Relaxed crystal structures

GdI3 (R-3), relaxed in r2SCAN+rVV10:
{"group": "R-3", "cell": {"a": 7.559, "c": 20.844}, "sites": [["Gd", "6c", 0, 0, 0.1663], ["I", "18f", 0.3343, 0.3256, 0.082]]}

LiGdCl4 (I41/a), relaxed in r2SCAN+rVV10:
{"group": "I4_1/a", "origin": 2, "cell": {"a": 6.425, "c": 13.131}, "sites": [["Li", "4a", 0, 0.25, 0.125], ["Gd", "4b", 0, 0.25, 0.625], ["Cl", "16f", 0.219, 0.4196, 0.4553]]}

LaGdI6 (R3), relaxed in r2SCAN+rVV10:
{"group": "R3", "cell": {"a": 7.737, "c": 20.885}, "sites": [["Gd", "3a", 0, 0, 0.1665], ["La", "3a", 0, 0, 0.8345], ["I", "9b", 0.3234, 0.3188, 0.0814], ["I", "9b", 0.3201, -0.0007, 0.2521]]}

GdYI6 (R-3), relaxed in r2SCAN+rVV10:
{"group": "R-3", "cell": {"a": 7.441, "c": 20.582}, "sites": [["Gd", "3a", 0, 0, 0], ["Y", "3b", 0, 0, 0.5], ["I", "18f", 0.341, 0.0058, 0.0837]]}

GdCu4In (F-43m), relaxed in r2SCAN+rVV10:
{"group": "F-43m", "cell": {"a": 7.171}, "sites": [["Gd", "4a", 0, 0, 0], ["In", "4c", 0.25, 0.25, 0.25], ["Cu", "16e", 0.6244, 0.6244, 0.6244]]}

LaGdI6 (R-3), relaxed in r2SCAN+rVV10:
{"group": "R-3", "cell": {"a": 12.895, "c": 7.965}, "sites": [["Gd", "3a", 0, 0, 0], ["La", "3b", 0, 0, 0.5], ["I", "18f", 0.1854, -0.0028, 0.2379]]}
